Relaxed structures: Hg0.1875Cd0.8125Se/ZnTe on ZnTe(110)

Each layer is strained to the substrate's lattice, and an alloy is one quasirandom cell.

Bulk Hg0.1875Cd0.8125Se, strained in its (110) plane (Hg0.1875Cd0.8125Se), relaxed in r2SCAN+rVV10:
{"group": "Pmm2", "cell": {"a": 8.608, "b": 8.716, "c": 12.174}, "sites": [["Cd", "1a", 0, 0, 0.4997], ["Cd", "1a", 0, 0, 0.9999], ["Cd", "1c", 0.5, 0, 0.4997], ["Cd", "1c", 0.5, 0, 0.9994], ["Cd", "1d", 0.5, 0.5, 0.9986], ["Cd", "4i", 0.25, 0.2496, 0.249], ["Cd", "4i", 0.2505, 0.2489, 0.7496], ["Hg", "1b", 0, 0.5, 0.499], ["Hg", "1b", 0, 0.5, 0.9995], ["Hg", "1d", 0.5, 0.5, 0.4991], ["Se", "2e", 0.25, 0, 0.6255], ["Se", "2e", 0.2501, 0, 0.1254], ["Se", "2f", 0.25, 0.5, 0.6278], ["Se", "2f", 0.2521, 0.5, 0.1266], ["Se", "2g", 0, 0.2481, 0.8749], ["Se", "2g", 0, 0.2482, 0.3746], ["Se", "2h", 0.5, 0.2482, 0.3748], ["Se", "2h", 0.5, 0.2497, 0.8759]]}

A superlattice of the two layers (26 Cd, 6 Hg, 32 Se, 32 Te and 32 Zn atoms), relaxed in r2SCAN:
128
Lattice="8.6083 0 0 0 12.174 0 0 0 34.6483" pbc="T T T"
Hg 0 6.025 1.049
Se 2.151 4.43 1.052
Se 6.457 4.43 1.052
Hg 4.304 6.023 1.052
Se 2.159 10.526 1.055
Se 6.449 10.526 1.055
Hg 0 12.119 1.051
Cd 4.304 12.08 1.109
Cd 2.151 2.923 3.237
Cd 6.457 2.923 3.237
Cd 2.149 9.007 3.236
Cd 6.459 9.007 3.236
Se 0 1.394 3.3
Se 4.304 1.389 3.293
Se 0 7.479 3.297
Se 4.304 7.482 3.296
Se 2.153 4.424 5.423
Se 6.455 4.424 5.423
Se 2.154 10.512 5.423
Se 6.454 10.512 5.423
Cd 0 5.956 5.462
Cd 4.304 5.959 5.46
Cd 0 12.041 5.462
Cd 4.304 12.05 5.467
Se 0 1.389 7.624
Se 4.304 1.381 7.64
Cd 2.155 2.921 7.6
Cd 6.454 2.921 7.6
Se 0 7.48 7.624
Se 4.304 7.478 7.625
Cd 2.152 9.014 7.605
Cd 6.456 9.014 7.605
Se 2.152 4.402 9.794
Se 6.456 4.402 9.794
Hg 0 5.978 9.83
Hg 4.304 5.977 9.831
Se 2.168 10.503 9.794
Se 6.44 10.503 9.794
Hg 0 12.06 9.831
Cd 4.304 12.063 9.827
Se 0 1.388 12.036
Se 4.304 1.375 12.016
Cd 2.156 2.917 11.975
Cd 6.452 2.917 11.975
Se 0 7.479 12.033
Se 4.304 7.477 12.035
Cd 2.152 9.011 11.971
Cd 6.456 9.011 11.971
Se 2.152 4.431 14.148
Se 6.456 4.431 14.148
Se 2.153 10.518 14.15
Se 6.456 10.518 14.15
Cd 0 5.963 14.209
Cd 4.304 5.963 14.212
Cd 0 12.049 14.214
Cd 4.304 12.053 14.208
Cd 2.152 2.945 16.334
Cd 6.456 2.945 16.334
Cd 2.152 9.03 16.334
Cd 6.456 9.03 16.334
Se 0 1.399 16.391
Se 4.304 1.399 16.387
Se 0 7.485 16.389
Se 4.304 7.485 16.39
Zn 0 0.109 18.471
Zn 4.304 0.109 18.468
Te 2.152 4.683 18.539
Te 6.456 4.683 18.539
Zn 0 6.197 18.47
Zn 4.304 6.196 18.471
Te 2.152 10.77 18.538
Te 6.456 10.77 18.538
Te 0 1.641 20.631
Te 4.304 1.641 20.629
Te 0 7.729 20.63
Te 4.304 7.728 20.631
Zn 2.152 3.165 20.681
Zn 6.456 3.165 20.681
Zn 2.152 9.252 20.681
Zn 6.456 9.252 20.681
Zn 0 0.125 22.786
Zn 4.304 0.125 22.786
Te 2.152 4.69 22.825
Te 6.456 4.69 22.825
Zn 0 6.212 22.786
Zn 4.304 6.211 22.786
Te 2.152 10.777 22.825
Te 6.456 10.777 22.825
Te 0 1.644 24.949
Te 4.304 1.644 24.95
Te 0 7.732 24.949
Te 4.304 7.731 24.949
Zn 2.152 3.167 24.978
Zn 6.456 3.167 24.978
Zn 2.152 9.254 24.977
Zn 6.456 9.254 24.977
Zn 0 0.125 27.102
Zn 4.304 0.126 27.103
Te 2.152 4.689 27.131
Te 6.456 4.689 27.131
Zn 0 6.211 27.101
Zn 4.304 6.211 27.101
Te 2.152 10.776 27.131
Te 6.456 10.776 27.131
Te 0 1.651 29.252
Te 4.304 1.652 29.254
Zn 2.152 3.173 29.297
Zn 6.456 3.173 29.297
Te 0 7.736 29.252
Te 4.304 7.736 29.252
Zn 2.152 9.258 29.293
Zn 6.456 9.258 29.293
Zn 0 0.116 31.384
Zn 4.304 0.13 31.394
Zn 0 6.205 31.388
Zn 4.304 6.204 31.386
Te 2.154 10.779 31.446
Te 6.454 10.779 31.446
Te 2.152 4.689 31.453
Te 6.456 4.689 31.453
Te 4.304 1.64 33.545
Te 0 1.663 33.51
Te 0 7.755 33.514
Te 4.304 7.751 33.514
Zn 2.161 3.165 33.618
Zn 6.447 3.165 33.618
Zn 2.153 9.266 33.618
Zn 6.456 9.266 33.618
